Relaxed structures from a DFT study of a C dangling bond (backed by three Si) near the interface of SiO2 on the polar faces of 4H-SiC

They can include metastable forms and reference structures, such as a clean host or a free molecule. Learned potentials proposed many of the starting structures, and made any amorphous part.

A reaction's end (C91ClH7O63Si120), relaxed in r2SCAN:
282
Lattice="11.0972 0 0 -0.4268 11.089 0 -0.8096 0.6209 25.9901" pbc="T T T"
C 4.062 4.669 0.49
C 3.162 7.659 0.584
C 7.956 1.081 0.739
C 4.942 1.659 0.653
C 0.97 5.335 0.727
C 6.171 6.9 0.694
C 8.291 9.08 0.692
C 2.31 10.596 0.736
C 10.852 0.158 0.757
C 1.884 2.419 0.757
C 9.996 3.104 0.791
C 7.034 3.929 0.785
C 9.184 6.094 0.808
C 5.299 9.85 0.787
C 0.182 8.326 0.946
Si 3.629 2.929 1.224
Si 2.753 5.886 1.152
Si 5.739 5.168 1.286
Si 7.865 7.363 1.338
Si 4.876 8.115 1.316
Si 7.03 10.362 1.271
Si 1.459 0.698 1.377
Si 6.595 2.212 1.357
Si 0.599 3.612 1.384
Si 8.73 4.357 1.417
Si 1.93 8.862 1.362
Si 9.964 9.571 1.415
Si 4.03 11.075 1.359
Si 9.629 1.409 1.492
Si -0.234 6.586 1.472
C 2.748 5.872 3.117
C 6.592 2.179 3.243
C 3.619 2.926 3.158
C 5.726 5.141 3.192
C 7.879 7.349 3.228
C 4.875 8.097 3.208
C 1.913 8.833 3.244
C 7.032 10.341 3.193
C 4.03 11.061 3.241
C 1.468 0.695 3.259
C 9.598 1.418 3.331
C 0.614 3.634 3.265
C 8.73 4.381 3.283
C -0.23 6.588 3.313
C 9.995 9.558 3.284
Si 5.307 3.415 3.843
Si 2.339 4.151 3.818
Si 4.446 6.367 3.821
Si 6.59 8.596 3.832
Si 6.166 0.456 3.862
Si 3.184 1.205 3.857
Si 0.208 1.92 3.923
Si 8.294 2.658 3.9
Si 10.44 4.86 3.91
Si 7.434 5.624 3.858
Si 1.498 7.094 3.855
Si 9.577 7.832 3.899
Si 3.613 9.333 3.873
Si 0.622 10.057 3.889
Si 8.719 10.785 3.911
C 5.311 3.402 5.746
C 2.341 4.145 5.734
C 4.452 6.363 5.728
C 6.589 8.585 5.736
C 6.167 0.437 5.756
C 3.183 1.193 5.762
C 0.199 1.915 5.798
C 8.294 2.65 5.779
C 10.441 4.866 5.784
C 7.439 5.618 5.75
C 1.492 7.092 5.751
C 9.583 7.828 5.779
C 3.609 9.323 5.766
C 0.622 10.05 5.781
C 8.72 10.778 5.788
Si 1.481 0.688 6.41
Si 9.577 1.416 6.397
Si 6.583 2.157 6.384
Si 3.611 2.913 6.39
Si 0.639 3.645 6.389
Si 8.724 4.38 6.382
Si 5.727 5.131 6.366
Si 2.762 5.862 6.386
Si -0.218 6.597 6.38
Si 7.862 7.347 6.37
Si 4.884 8.085 6.376
Si 1.908 8.816 6.396
Si 10.009 9.552 6.407
Si 7.011 10.297 6.401
Si 4.036 11.046 6.396
C 7.861 7.347 8.246
C 1.478 0.685 8.299
C 9.576 1.406 8.268
C 6.579 2.141 8.267
C 3.612 2.9 8.29
C 0.644 3.642 8.267
C 8.728 4.372 8.259
C 5.725 5.126 8.25
C 2.758 5.856 8.285
C -0.214 6.596 8.255
C 4.886 8.077 8.271
C 1.906 8.811 8.286
C 10.01 9.551 8.29
C 7.012 10.294 8.293
C 4.033 11.035 8.293
Si 6.99 3.871 8.849
Si 9.161 6.127 8.838
Si 7.872 0.931 8.925
Si 4.881 1.665 8.948
Si 1.909 2.414 8.934
Si 10.038 3.12 8.862
Si 4.032 4.622 8.926
Si 1.052 5.36 8.92
Si 6.163 6.844 8.898
Si 3.188 7.579 8.924
Si 0.197 8.315 8.911
Si 8.295 9.059 8.912
Si 5.307 9.797 8.93
Si 2.33 10.536 8.924
Si -0.665 11.28 8.919
C 10.049 3.102 10.724
C 6.983 3.855 10.7
C 9.161 6.126 10.687
C 7.876 0.929 10.837
C 1.906 2.417 10.839
C 4.037 4.617 10.834
C 1.05 5.35 10.829
C 6.165 6.836 10.796
C 3.192 7.575 10.83
C 0.192 8.303 10.802
C 8.295 9.052 10.806
C 5.308 9.79 10.835
C 2.325 10.531 10.811
C -0.67 11.282 10.811
C 4.878 1.657 10.877
Si 8.73 4.361 11.12
Si 1.471 0.682 11.422
Si 5.769 5.099 11.405
Si -0.259 6.567 11.411
Si 7.88 7.305 11.402
Si 1.896 8.805 11.431
Si 10.011 9.549 11.411
Si 9.585 1.431 11.469
Si 6.604 2.169 11.466
Si 3.6 2.907 11.511
Si 0.602 3.628 11.468
Si 2.763 5.85 11.467
Si 4.9 8.066 11.476
Si 7.02 10.284 11.453
Si 4.019 11.003 11.489
C 8.736 4.338 12.844
C 1.475 0.678 13.278
C 5.813 5.08 13.286
C -0.286 6.534 13.312
C 7.9 7.271 13.298
C 1.877 8.797 13.305
C 10.014 9.558 13.281
C 7.022 10.276 13.34
C 6.617 2.173 13.401
C 0.561 3.626 13.42
C 2.781 5.859 13.374
C 4.918 8.053 13.418
C 4.016 10.979 13.409
C 9.581 1.45 13.452
C 3.581 2.92 13.473
Si 7.634 5.438 13.818
Si 8.353 2.878 13.904
Si 10.193 4.793 13.87
Si 4.551 6.296 13.941
Si 1.418 7.074 13.912
Si 9.595 7.814 13.863
Si 0.616 10.044 13.897
Si 6.167 0.418 13.972
Si 3.162 1.145 13.975
Si 0.224 1.873 14.007
Si 5.345 3.41 13.978
Si 6.66 8.523 13.978
Si 3.556 9.212 14.046
Si 8.727 10.772 13.956
Si 2.243 4.193 14.052
C 8.717 4.407 15.17
H 1.256 7.15 15.358
O 9.539 7.936 15.495
O 0.669 10.206 15.543
O 6.057 0.38 15.585
O 2.957 1.021 15.607
O 5.507 3.615 15.611
O 4.785 6.154 15.572
O 6.984 8.548 15.612
O 8.729 10.5 15.59
O 0.432 1.657 15.668
O 1.982 4.466 15.667
O 3.331 8.92 15.663
Si 1.53 0.537 16.234
Si 8.481 8.986 16.156
H 8.698 4.447 16.256
Si 5.175 4.901 16.539
Si 6.224 0.681 17.148
H 10.394 1.721 17.083
Si 2.383 5.105 17.11
O 2.426 6.721 17.108
Si 3.079 8.211 17.118
O 7.444 1.722 17.311
O 3.866 4.548 17.418
O 4.882 1.381 17.735
O 6.261 5.258 17.676
O 8.742 8.895 17.724
O 4.54 8.126 17.795
O 1.213 11.476 17.831
O 10.013 1.467 17.936
O 6.087 10.341 17.869
O 2.092 9.078 18.062
O 1.48 4.532 18.324
Si 8.602 2.073 18.384
O 8.697 3.694 18.531
O 8.923 6.394 18.705
Si 5.574 9.013 18.651
Si 1.461 10.288 18.933
Si 8.383 7.907 18.951
Si 4.534 2.152 19.119
O 6.772 8.014 19.079
O 2.96 2.502 19.193
Si 5.858 4.987 19.266
O 5.449 3.431 19.391
Si 8.677 4.993 19.501
Si 1.86 3.597 19.611
O 0.041 9.961 19.617
O 8.166 1.336 19.76
H 4.814 5.882 19.751
O 4.831 9.514 19.982
O 0.493 2.908 20.144
O 7.203 5.154 20.154
O 2.474 10.625 20.172
O 4.941 1.118 20.285
O 9.076 8.471 20.284
O 9.768 4.763 20.664
Si 4.027 10.722 20.668
Si -0.987 9.592 20.808
O 2.469 4.472 20.857
Si 8.659 1.045 21.267
Si -0.532 3.487 21.278
O 9.24 10.859 21.317
O 1.063 6.509 21.628
O 9.524 2.345 21.719
O -0.139 8.92 22.023
Si 1.669 5.084 22.131
O 7.321 0.828 22.175
O 4.466 10.631 22.223
O 0.421 4.073 22.469
Si 0.322 7.512 22.66
Si 5.58 11.49 23.047
O 10.068 6.735 23.174
O 2.542 5.329 23.467
O 5.216 1.588 23.769
O 1.471 7.75 23.786
O 8.809 4.492 24.051
O 9.771 2.173 24.346
O 4.294 3.748 24.305
O 5.027 6.105 24.267
O 6.752 8.297 24.292
O 4.043 8.395 24.303
O 2.26 10.14 24.272
O 6.057 10.648 24.33
O 8.567 10.658 24.259
O -0.011 11.478 24.272
O 2.667 1.642 24.371
Si 9.594 5.88 24.457
Si 3.701 5.191 24.592
Si 2.486 8.602 24.698
Si 4.131 2.234 24.752
Si 5.362 7.597 24.814
Si 7.311 9.769 24.824
Si 10.042 0.67 24.869
Si 1.476 11.396 24.873
Si 8.755 3.203 25.051
Cl -0.683 8.823 25.151
O 7.42 2.192 25.329
O -0.097 5.677 25.295
O 8.467 6.646 25.348
H 0.984 3.049 25.652
H 6.265 4.535 25.681
H 4.459 10.481 25.685

A reaction's end (C91ClH9O63Si120), relaxed in HSE06:
284
Lattice="11.0972 0 0 -0.4268 11.089 0 -0.8096 0.6209 25.9901" pbc="T T T"
C 4.043 4.628 0.537
C 4.926 1.631 0.667
C 0.959 5.299 0.743
C 6.144 6.864 0.74
C 3.152 7.623 0.659
C 8.265 9.039 0.733
C 10.843 0.115 0.79
C 7.954 1.047 0.753
C 1.878 2.379 0.783
C 10.004 3.052 0.811
C 7.022 3.889 0.805
C 9.175 6.068 0.824
C 0.171 8.291 0.828
C 5.297 9.816 0.802
C 2.308 10.559 0.783
Si 2.739 5.849 1.198
Si 3.618 2.894 1.258
Si 5.726 5.129 1.317
Si 7.024 10.329 1.296
Si 1.451 0.661 1.403
Si 6.588 2.175 1.373
Si 0.598 3.578 1.405
Si 8.727 4.32 1.411
Si 7.844 7.324 1.369
Si 4.865 8.085 1.356
Si 1.883 8.818 1.369
Si 9.972 9.502 1.401
Si 4.026 11.041 1.381
Si 9.624 1.365 1.519
Si -0.236 6.584 1.455
C 2.741 5.841 3.144
C 3.612 2.895 3.181
C 5.718 5.109 3.215
C 4.867 8.073 3.237
C 7.025 10.313 3.211
C 1.461 0.667 3.279
C 6.585 2.15 3.255
C 0.611 3.607 3.28
C 8.728 4.357 3.28
C -0.229 6.571 3.306
C 7.869 7.319 3.25
C 1.895 8.805 3.253
C 9.992 9.521 3.279
C 4.026 11.035 3.258
C 9.594 1.387 3.351
Si 2.334 4.124 3.836
Si 4.439 6.34 3.838
Si 6.583 8.571 3.848
Si 6.162 0.428 3.877
Si 3.177 1.177 3.871
Si 0.203 1.894 3.935
Si 8.29 2.632 3.904
Si 5.301 3.386 3.858
Si 10.437 4.843 3.905
Si 7.429 5.594 3.867
Si 1.489 7.071 3.866
Si 9.574 7.803 3.902
Si 3.598 9.306 3.881
Si 0.61 10.026 3.896
Si 8.717 10.75 3.914
C 2.337 4.124 5.744
C 4.446 6.342 5.738
C 6.583 8.565 5.745
C 6.162 0.415 5.765
C 3.177 1.171 5.77
C 0.194 1.896 5.806
C 8.29 2.631 5.781
C 5.305 3.379 5.755
C 10.436 4.848 5.78
C 7.435 5.595 5.756
C 1.487 7.072 5.758
C 9.578 7.806 5.781
C 3.6 9.303 5.771
C 0.614 10.029 5.787
C 8.716 10.753 5.79
Si 1.475 0.667 6.412
Si 9.572 1.394 6.393
Si 6.578 2.136 6.384
Si 3.606 2.891 6.394
Si 0.634 3.628 6.388
Si 8.721 4.36 6.379
Si 5.722 5.11 6.367
Si 2.756 5.843 6.39
Si -0.222 6.577 6.378
Si 7.857 7.327 6.369
Si 4.877 8.066 6.378
Si 1.901 8.797 6.398
Si 10.003 9.53 6.407
Si 7.008 10.276 6.403
Si 4.03 11.025 6.399
C 5.72 5.112 8.247
C 7.856 7.333 8.242
C 1.473 0.67 8.298
C 9.571 1.391 8.262
C 6.575 2.126 8.264
C 3.607 2.885 8.29
C 0.64 3.628 8.262
C 8.726 4.358 8.254
C 2.753 5.842 8.285
C -0.217 6.582 8.251
C 4.88 8.065 8.27
C 1.901 8.797 8.285
C 10.005 9.535 8.288
C 7.008 10.28 8.291
C 4.028 11.021 8.292
Si 6.986 3.858 8.835
Si 9.157 6.116 8.827
Si 7.869 0.918 8.917
Si 4.877 1.652 8.942
Si 1.904 2.401 8.927
Si 10.035 3.106 8.851
Si 4.028 4.608 8.919
Si 1.047 5.346 8.914
Si 6.158 6.832 8.89
Si 3.183 7.566 8.919
Si 0.193 8.301 8.905
Si 8.291 9.046 8.906
Si 5.303 9.784 8.924
Si 2.326 10.523 8.919
Si -0.67 11.266 8.911
C 10.048 3.093 10.709
C 6.979 3.848 10.682
C 9.158 6.122 10.673
C 7.874 0.922 10.823
C 1.901 2.409 10.829
C 4.033 4.609 10.822
C 1.047 5.342 10.82
C 6.161 6.831 10.784
C 3.188 7.568 10.822
C 0.189 8.294 10.792
C 8.29 9.045 10.797
C 5.304 9.784 10.826
C 2.322 10.524 10.805
C -0.673 11.274 10.799
C 4.874 1.65 10.866
Si 8.728 4.354 11.089
Si 1.466 0.675 11.407
Si 6.602 2.164 11.442
Si 5.767 5.092 11.382
Si -0.262 6.56 11.396
Si 7.877 7.299 11.387
Si 1.892 8.799 11.418
Si 10.009 9.542 11.393
Si 7.016 10.279 11.437
Si 9.582 1.426 11.452
Si 3.594 2.9 11.495
Si 0.598 3.621 11.457
Si 2.759 5.843 11.451
Si 4.897 8.061 11.463
Si 4.017 10.998 11.478
C 8.736 4.338 12.811
C 1.47 0.677 13.263
C 5.814 5.079 13.257
C -0.289 6.529 13.295
C 7.896 7.267 13.281
C 1.873 8.795 13.291
C 10.012 9.557 13.26
C 7.016 10.279 13.324
C 9.578 1.453 13.425
C 6.618 2.176 13.365
C 0.559 3.625 13.409
C 2.78 5.858 13.354
C 4.916 8.055 13.402
C 4.016 10.98 13.399
C 3.575 2.919 13.451
Si 10.188 4.79 13.842
Si 7.633 5.434 13.786
Si 9.592 7.812 13.839
Si 8.351 2.881 13.866
Si 5.342 3.408 13.936
Si 4.552 6.296 13.908
Si 1.417 7.07 13.892
Si 0.613 10.044 13.88
Si 8.726 10.776 13.921
Si 6.167 0.432 13.952
Si 3.156 1.147 13.956
Si 0.22 1.872 13.99
Si 2.242 4.196 14.037
Si 6.662 8.526 13.959
Si 3.551 9.215 14.026
C 8.712 4.403 15.127
H 1.259 7.14 15.339
O 4.795 6.155 15.533
O 9.541 7.943 15.468
O 0.666 10.212 15.524
O 6.069 0.466 15.567
O 2.948 1.028 15.585
O 0.422 1.655 15.65
O 5.503 3.605 15.563
O 6.996 8.566 15.589
O 3.32 8.946 15.644
O 8.736 10.517 15.551
O 1.992 4.484 15.655
Si 8.495 9.008 16.116
Si 1.525 0.543 16.212
H 8.693 4.442 16.211
Si 5.193 4.897 16.481
Si 6.219 0.779 17.126
H 10.39 1.745 17.08
Si 2.415 5.134 17.086
O 2.462 6.748 17.078
Si 3.069 8.252 17.1
O 7.439 1.809 17.328
O 3.894 4.56 17.378
O 6.313 5.241 17.581
O 4.87 1.455 17.727
O 8.778 8.958 17.68
O 4.526 8.222 17.786
O 6.084 10.435 17.836
O 1.222 11.49 17.813
O 10.004 1.52 17.936
O 2.062 9.088 18.053
O 1.527 4.605 18.328
Si 8.613 2.164 18.382
O 8.76 3.783 18.496
Si 5.598 9.096 18.59
O 8.967 6.492 18.699
Si 8.405 7.997 18.918
Si 1.475 10.317 18.927
O 6.79 8.09 18.991
Si 4.551 2.228 19.119
Si 5.892 5.023 19.17
O 2.997 2.622 19.278
O 5.511 3.471 19.368
Si 8.708 5.08 19.467
H 4.802 5.903 19.543
Si 1.893 3.73 19.656
O 0.08 10.027 19.672
O 8.178 1.476 19.782
O 4.909 9.587 19.971
O 7.219 5.225 20.072
O 2.535 10.651 20.132
O 0.533 3.028 20.183
O 4.966 1.183 20.271
O 9.044 8.609 20.253
O 9.779 4.862 20.649
Si 4.07 10.792 20.653
Si 10.09 9.694 20.822
O 2.443 4.667 20.885
H 5.17 8.235 21.127
Si 8.679 1.177 21.282
Si -0.509 3.612 21.291
O 9.246 10.984 21.312
O 9.554 2.467 21.736
O 1.062 6.705 21.778
Cl 5.328 7.146 21.803
O -0.25 9.009 22.079
O 7.353 0.95 22.208
Si 1.666 5.255 22.188
O 4.535 10.686 22.2
O 0.42 4.226 22.487
Si 0.193 7.634 22.778
Si 5.63 11.536 23.068
O 9.974 6.784 23.231
O 2.531 5.499 23.534
O 5.213 1.565 23.841
O 8.829 4.459 24.135
O 1.135 7.922 24.067
O 9.746 2.031 24.348
O 4.101 3.695 24.253
O 3.922 8.184 24.341
O 6.164 10.649 24.292
O 2.622 1.576 24.392
O 5.07 5.972 24.413
O 6.68 8.246 24.369
O 2.37 10.113 24.364
O 8.705 10.379 24.375
O -0.008 11.252 24.363
Si 9.591 5.873 24.502
Si 3.663 5.166 24.65
Si 4.074 2.199 24.771
Si 2.424 8.562 24.804
Si 5.309 7.513 24.864
Si 7.308 9.682 24.873
Si 1.491 11.32 24.933
Si 9.625 11.631 24.92
Si 8.788 3.122 25.079
O -0.099 5.662 25.322
O 7.436 2.144 25.366
O 8.559 6.759 25.385
H 0.989 3.008 25.679
H 6.243 4.498 25.702
H -0.656 8.869 25.724
H 4.459 10.445 25.7

A reaction's end (C91ClH9O63Si120), relaxed in HSE06:
284
Lattice="11.0972 0 0 -0.4268 11.089 0 -0.8096 0.6209 25.9901" pbc="T T T"
C 4.055 4.666 0.504
C 3.155 7.656 0.602
C 4.942 1.659 0.673
C 0.964 5.334 0.74
C 6.163 6.899 0.712
C 8.283 9.082 0.708
C 10.847 0.159 0.784
C 7.956 1.087 0.752
C 1.881 2.417 0.778
C 9.995 3.104 0.816
C 7.03 3.929 0.802
C 9.181 6.096 0.816
C 5.298 9.851 0.801
C 2.309 10.595 0.767
C 0.178 8.326 0.96
Si 3.628 2.928 1.241
Si 2.747 5.884 1.17
Si 5.732 5.166 1.3
Si 4.871 8.115 1.33
Si 7.028 10.367 1.288
Si 1.455 0.698 1.4
Si 6.594 2.213 1.379
Si 0.598 3.612 1.405
Si 8.727 4.359 1.433
Si 7.859 7.362 1.351
Si 1.925 8.86 1.383
Si 9.959 9.569 1.433
Si 4.03 11.075 1.379
Si 9.624 1.41 1.516
Si -0.238 6.586 1.489
C 2.745 5.871 3.128
C 3.617 2.925 3.171
C 5.721 5.141 3.203
C 7.876 7.349 3.238
C 4.871 8.098 3.219
C 7.03 10.342 3.205
C 1.465 0.695 3.277
C 6.59 2.18 3.259
C 0.612 3.633 3.281
C 8.726 4.382 3.296
C -0.234 6.587 3.327
C 1.91 8.832 3.26
C 9.991 9.557 3.298
C 4.028 11.062 3.256
C 9.595 1.418 3.35
Si 2.337 4.151 3.829
Si 4.442 6.367 3.829
Si 6.587 8.597 3.839
Si 6.164 0.455 3.874
Si 3.181 1.206 3.869
Si 0.206 1.92 3.936
Si 8.291 2.658 3.912
Si 5.304 3.416 3.854
Si 10.436 4.86 3.921
Si 7.43 5.624 3.866
Si 1.495 7.093 3.866
Si 9.573 7.831 3.908
Si 3.61 9.333 3.884
Si 0.618 10.055 3.9
Si 8.715 10.784 3.923
C 2.339 4.145 5.739
C 4.448 6.364 5.732
C 6.585 8.585 5.739
C 6.164 0.436 5.763
C 3.18 1.193 5.769
C 0.196 1.915 5.807
C 8.291 2.651 5.787
C 5.308 3.402 5.752
C 10.438 4.865 5.791
C 7.436 5.618 5.755
C 1.49 7.092 5.757
C 9.579 7.827 5.785
C 3.606 9.324 5.772
C 0.619 10.049 5.788
C 8.717 10.777 5.796
Si 1.479 0.688 6.414
Si 9.574 1.415 6.399
Si 6.579 2.156 6.386
Si 3.609 2.912 6.394
Si 0.638 3.646 6.392
Si 8.72 4.38 6.384
Si 5.723 5.131 6.367
Si 2.759 5.862 6.389
Si -0.22 6.596 6.381
Si 7.858 7.348 6.371
Si 4.882 8.085 6.378
Si 1.905 8.816 6.399
Si 10.006 9.551 6.41
Si 7.008 10.296 6.405
Si 4.033 11.046 6.4
C 5.722 5.126 8.247
C 7.857 7.348 8.243
C 1.476 0.685 8.299
C 9.573 1.405 8.266
C 6.576 2.14 8.266
C 3.61 2.9 8.29
C 0.643 3.642 8.265
C 8.726 4.372 8.258
C 2.756 5.855 8.284
C -0.215 6.596 8.253
C 4.884 8.078 8.27
C 1.904 8.81 8.285
C 10.008 9.55 8.29
C 7.009 10.294 8.293
C 4.031 11.035 8.293
Si 6.987 3.871 8.841
Si 9.159 6.129 8.83
Si 7.87 0.931 8.922
Si 4.878 1.665 8.945
Si 1.907 2.414 8.93
Si 10.037 3.119 8.855
Si 4.03 4.621 8.922
Si 1.05 5.359 8.916
Si 6.16 6.844 8.893
Si 3.186 7.578 8.92
Si 0.195 8.314 8.907
Si 8.293 9.059 8.908
Si 5.304 9.797 8.927
Si 2.329 10.536 8.92
Si -0.668 11.28 8.915
C 10.049 3.099 10.712
C 6.979 3.854 10.688
C 9.159 6.127 10.675
C 7.874 0.929 10.828
C 1.905 2.417 10.832
C 4.035 4.616 10.825
C 1.049 5.349 10.82
C 6.162 6.837 10.786
C 3.191 7.574 10.821
C 0.191 8.302 10.793
C 8.292 9.052 10.798
C 5.306 9.791 10.828
C 2.324 10.531 10.804
C -0.672 11.282 10.802
C 4.876 1.657 10.87
Si 8.728 4.361 11.094
Si 1.468 0.682 11.408
Si 5.768 5.099 11.39
Si -0.26 6.566 11.397
Si 7.879 7.304 11.388
Si 1.894 8.805 11.418
Si 10.009 9.549 11.396
Si 7.018 10.285 11.441
Si 9.583 1.431 11.46
Si 6.602 2.17 11.453
Si 3.598 2.907 11.501
Si 0.599 3.627 11.457
Si 2.762 5.85 11.454
Si 4.899 8.065 11.465
Si 4.018 11.004 11.481
C 8.735 4.337 12.816
C 1.472 0.678 13.262
C 5.815 5.08 13.267
C -0.287 6.53 13.293
C 7.899 7.267 13.279
C 1.876 8.796 13.289
C 10.012 9.557 13.263
C 7.019 10.277 13.327
C 9.577 1.45 13.436
C 6.618 2.175 13.382
C 0.558 3.625 13.404
C 2.781 5.859 13.356
C 4.917 8.053 13.402
C 4.015 10.979 13.399
C 3.579 2.921 13.458
Si 10.19 4.792 13.843
Si 7.635 5.436 13.791
Si 9.594 7.811 13.84
Si 8.352 2.881 13.876
Si 4.553 6.296 13.92
Si 1.417 7.072 13.891
Si 0.615 10.044 13.876
Si 8.726 10.769 13.937
Si 6.167 0.423 13.959
Si 3.157 1.146 13.959
Si 0.221 1.872 13.991
Si 5.345 3.412 13.956
Si 2.241 4.194 14.031
Si 6.662 8.522 13.957
Si 3.554 9.212 14.029
C 8.717 4.407 15.133
H 1.254 7.146 15.338
O 4.792 6.153 15.547
O 9.54 7.93 15.468
O 0.665 10.206 15.517
O 6.062 0.408 15.572
O 2.946 1.021 15.587
O 0.425 1.653 15.649
O 5.512 3.619 15.584
O 1.976 4.471 15.643
O 6.99 8.544 15.586
O 3.332 8.923 15.644
O 8.731 10.491 15.566
Si 8.485 8.978 16.127
Si 1.521 0.533 16.209
H 8.701 4.445 16.218
Si 5.175 4.9 16.512
Si 6.213 0.7 17.137
H 10.386 1.743 17.07
Si 2.387 5.114 17.077
O 2.438 6.726 17.067
Si 3.072 8.219 17.096
O 7.434 1.73 17.323
O 3.864 4.547 17.383
O 4.872 1.401 17.722
O 6.25 5.254 17.657
O 8.745 8.882 17.693
O 4.517 8.16 17.801
O 6.066 10.358 17.849
O 1.205 11.461 17.806
O 10.003 1.49 17.919
O 2.054 9.059 18.027
O 1.491 4.566 18.301
Si 8.597 2.086 18.384
O 8.686 3.705 18.533
Si 5.574 9.032 18.64
O 8.912 6.397 18.711
Si 8.38 7.915 18.931
Si 1.457 10.275 18.907
O 6.771 8.029 19.047
Si 4.509 2.167 19.104
O 2.936 2.52 19.181
Si 5.833 4.996 19.244
O 5.416 3.448 19.385
Si 8.651 5 19.505
Si 1.85 3.633 19.591
O 0.052 9.971 19.627
H 4.791 5.902 19.716
O 8.18 1.348 19.763
O 4.874 9.533 19.992
O 0.463 2.976 20.097
O 7.171 5.165 20.137
O 2.502 10.597 20.12
O 4.917 1.134 20.266
O 9.072 8.491 20.256
O 9.717 4.768 20.686
Si 4.038 10.731 20.652
O 2.462 4.493 20.843
Si -0.99 9.596 20.803
Si 8.666 1.05 21.268
Si -0.543 3.505 21.265
O 9.23 10.854 21.317
H 1.656 0.954 21.569
O 1.06 6.515 21.643
O 9.548 2.338 21.717
O -0.161 8.906 22.02
Si 1.67 5.089 22.128
O 7.323 0.847 22.176
H 1.257 1.131 22.169
O 4.465 10.662 22.21
O 0.423 4.077 22.45
Si 0.315 7.512 22.672
Si 5.582 11.504 23.045
O 10.072 6.731 23.204
O 2.542 5.322 23.467
O 5.219 1.589 23.79
O 1.461 7.76 23.796
O 8.81 4.491 24.088
O 4.283 3.744 24.322
O 5.014 6.106 24.287
O 6.739 8.295 24.321
O 4.031 8.392 24.325
O 2.251 10.14 24.302
O 6.06 10.646 24.317
O 8.568 10.649 24.291
O -0.015 11.48 24.324
O 2.67 1.636 24.411
O 9.758 2.164 24.367
Si 9.594 5.881 24.485
Si 3.691 5.187 24.603
Si 2.475 8.603 24.718
Si 4.133 2.232 24.773
Si 5.349 7.596 24.834
Si 7.3 9.77 24.84
Si 10.033 0.668 24.901
Si 1.475 11.394 24.91
Si 8.755 3.2 25.079
Cl -0.68 8.822 25.182
O -0.106 5.679 25.328
O 7.422 2.193 25.367
O 8.472 6.649 25.372
H 0.982 3.043 25.675
H 6.259 4.531 25.698
H 4.463 10.484 25.699
